Relaxed structures: Pmmn Cu3Sn(001) on Fm-3m HfN(100)

3 cells of Cu3Sn(001) on 7 of HfN(100), with [1-10] along [01-3]; the film is strained by +3.7% and −2.0% in the plane and −1.0% along its normal. The learned potential PET-MAD placed the film on the substrate, for up to three pairs of terminations. DFT then relaxed up to 6 Å on each side of the interface, with the rest of the substrate held and the rest of the film rigid, and the same atoms of each slab alone.

The interface (54 Cu, 42 Hf, 42 N and 18 Sn atoms), relaxed in r2SCAN+rVV10:
156
Lattice="3.192 6.3839 0 -9.5759 3.192 0 0 0 40.32" pbc="T T F"
N -9.569 3.192 6.945
N -6.377 3.192 6.945
N -3.185 3.192 6.945
N 0.007 3.192 6.945
N -6.377 6.384 6.945
N -3.185 6.384 6.945
N 0.007 6.384 6.945
Hf -4.783 1.596 7.146
Hf -1.591 1.596 7.146
Hf -7.975 4.788 7.146
Hf -4.783 4.788 7.146
Hf -1.591 4.788 7.146
Hf 1.601 4.788 7.146
Hf -4.783 7.98 7.146
N -4.784 1.595 9.284
N -1.592 1.595 9.284
Hf -9.574 3.191 9.306
Hf -6.382 3.191 9.306
Hf -3.19 3.191 9.306
Hf 0.002 3.191 9.306
N -7.976 4.787 9.284
N -4.784 4.787 9.284
N -1.592 4.787 9.284
N 1.6 4.787 9.284
Hf -6.382 6.383 9.306
Hf -3.19 6.383 9.306
Hf 0.002 6.383 9.306
N -4.784 7.979 9.284
N 0 0 11.557
Hf -4.788 1.596 11.557
Hf -1.596 1.596 11.557
N -6.384 3.192 11.557
N -3.192 3.192 11.557
N 0 3.192 11.557
Hf -7.98 4.788 11.557
Hf -4.788 4.788 11.557
Hf -1.596 4.788 11.557
Hf 1.596 4.788 11.557
N -6.384 6.384 11.557
N -3.192 6.384 11.557
N 0 6.384 11.557
Hf -4.788 7.98 11.557
N -1.599 1.597 13.771
Hf -6.383 3.192 13.845
N -7.983 4.788 13.76
N -4.783 4.791 13.76
N -1.598 4.79 13.783
N 1.593 4.786 13.762
Hf -6.386 6.384 13.843
Hf 0.003 6.385 13.848
Hf 3.188 6.384 13.847
N -4.787 7.98 13.769
N -1.596 7.977 13.774
Hf -3.194 3.187 13.855
Hf -0.005 3.195 13.856
Hf -3.188 6.383 13.854
Hf -7.989 4.789 16.039
Hf -4.782 4.764 16.04
Hf 1.579 4.814 16.043
Hf -4.778 7.989 16.044
Hf -1.612 1.597 16.069
Hf -1.589 4.779 16.076
N -6.384 6.387 16.114
Hf -1.577 7.97 16.076
N -6.382 3.191 16.176
N -3.189 3.192 16.189
N 0 3.191 16.184
N -3.19 6.379 16.159
N -0.007 6.38 16.198
N 3.192 6.383 16.166
N -1.63 1.59 18.239
N -7.984 4.787 18.218
N -4.793 4.779 18.227
N 1.598 4.805 18.236
N -4.776 7.98 18.232
N -4.78 1.598 18.255
N -1.593 4.776 18.313
Hf -6.393 6.406 18.298
Hf -9.561 3.217 18.433
Hf 0.037 3.194 18.449
Hf -3.209 6.35 18.389
Hf -6.398 3.224 18.455
Hf -3.237 3.18 18.496
Hf 0.016 6.364 18.588
Cu -4.797 7.911 20.32
Cu -1.699 4.593 20.534
Sn -1.151 1.746 20.942
Cu 2.449 5.438 21.037
Sn -6.634 5.942 21.103
Sn -2.369 7.186 21.138
Cu -5.949 3.366 21.184
Cu -8.374 3.766 21.312
Cu 0.511 3.827 21.339
Cu -3.519 2.701 21.388
Cu -4.047 5.138 21.36
Cu 0.132 6.346 21.41
Cu -0.646 0.455 23.234
Cu -1.173 3.12 23.204
Cu -1.681 5.724 23.168
Cu -6.412 7.445 23.234
Cu -5.314 2.135 23.326
Cu -5.873 4.779 23.274
Cu -8.339 5.491 23.287
Cu -4.018 6.64 23.613
Cu -2.985 1.27 23.748
Sn -7.772 2.891 23.896
Sn -3.51 3.963 23.949
Sn 0.711 4.965 23.879
Sn -0.861 1.803 25.519
Sn -6.206 6.07 25.516
Sn -1.937 7.116 25.538
Cu -1.403 4.464 25.632
Cu -6.744 8.715 25.635
Cu -5.667 3.416 25.66
Cu -3.285 2.603 26.351
Cu 0.97 3.667 26.351
Cu -8.048 4.202 26.351
Cu -3.792 5.266 26.351
Cu 0.464 6.33 26.351
Cu -4.35 7.923 26.351
Cu -0.625 0.475 27.827
Cu -5.387 2.074 27.827
Cu -1.131 3.138 27.827
Cu -5.945 4.731 27.827
Cu -1.689 5.795 27.827
Cu -6.451 7.394 27.827
Cu -3.007 1.274 28.535
Cu -8.327 5.53 28.535
Cu -4.071 6.595 28.535
Sn -7.794 2.871 28.692
Sn -3.538 3.935 28.692
Sn 0.718 4.999 28.692
Sn -0.878 1.807 30.191
Sn -6.198 6.063 30.191
Sn -1.942 7.127 30.191
Cu -5.668 3.405 30.391
Cu -1.413 4.469 30.391
Cu -6.732 8.725 30.391
Cu -3.3 2.64 31.022
Cu 0.956 3.704 31.022
Cu -8.036 4.166 31.021
Cu -3.78 5.23 31.021
Cu 0.476 6.294 31.021
Cu -4.364 7.96 31.022
Cu -0.612 0.491 32.545
Cu -5.398 2.059 32.543
Cu -1.142 3.123 32.543
Cu -5.932 4.747 32.545
Cu -1.676 5.811 32.545
Cu -6.462 7.379 32.543
Cu -3.006 1.274 33.068
Cu -8.326 5.53 33.068
Cu -4.07 6.594 33.068
Sn -7.794 2.874 33.453
Sn -3.538 3.938 33.453
Sn 0.718 5.002 33.453

The strained slab of Pmmn Cu3Sn(001) alone (54 Cu and 18 Sn atoms), relaxed in r2SCAN+rVV10:
72
Lattice="3.192 6.3839 0 -9.5759 3.192 0 0 0 25.92" pbc="T T F"
Sn -0.92 1.791 6.523
Sn -6.24 6.047 6.523
Sn -1.984 7.111 6.523
Cu -5.708 3.387 6.978
Cu -1.452 4.451 6.978
Cu -6.772 8.707 6.978
Cu -3.316 2.557 7.516
Cu 0.94 3.621 7.516
Cu -8.1 4.217 7.515
Cu -3.844 5.281 7.515
Cu 0.412 6.345 7.515
Cu -4.38 7.877 7.516
Cu -0.676 0.522 8.985
Cu -5.421 1.996 8.985
Cu -1.165 3.06 8.985
Cu -5.996 4.778 8.985
Cu -1.74 5.842 8.985
Cu -6.485 7.316 8.985
Cu -3.049 1.259 9.719
Cu -8.368 5.515 9.719
Cu -4.112 6.579 9.719
Sn -7.836 2.855 9.815
Sn -3.58 3.919 9.815
Sn 0.675 4.983 9.815
Sn -0.921 1.791 11.367
Sn -6.241 6.047 11.367
Sn -1.985 7.111 11.367
Cu -5.709 3.387 11.484
Cu -1.453 4.451 11.484
Cu -6.773 8.707 11.484
Cu -3.327 2.588 12.206
Cu 0.929 3.652 12.206
Cu -8.09 4.186 12.205
Cu -3.834 5.25 12.205
Cu 0.422 6.314 12.205
Cu -4.391 7.908 12.206
Cu -0.667 0.459 13.681
Cu -5.429 2.058 13.682
Cu -1.173 3.122 13.682
Cu -5.987 4.715 13.681
Cu -1.731 5.779 13.681
Cu -6.493 7.378 13.682
Cu -3.049 1.259 14.389
Cu -8.369 5.515 14.389
Cu -4.113 6.579 14.389
Sn -7.836 2.856 14.546
Sn -3.58 3.92 14.546
Sn 0.676 4.984 14.546
Sn -0.92 1.792 16.045
Sn -6.24 6.048 16.045
Sn -1.984 7.112 16.045
Cu -5.71 3.389 16.246
Cu -1.454 4.453 16.246
Cu -6.774 8.709 16.246
Cu -3.342 2.625 16.877
Cu 0.914 3.689 16.877
Cu -8.078 4.151 16.876
Cu -3.822 5.215 16.876
Cu 0.434 6.278 16.876
Cu -4.406 7.945 16.877
Cu -0.654 0.475 18.399
Cu -5.44 2.043 18.397
Cu -1.184 3.107 18.397
Cu -5.974 4.731 18.399
Cu -1.718 5.795 18.399
Cu -6.504 7.363 18.397
Cu -3.048 1.259 18.922
Cu -8.368 5.515 18.922
Cu -4.112 6.579 18.922
Sn -7.836 2.858 19.307
Sn -3.58 3.922 19.307
Sn 0.676 4.986 19.307
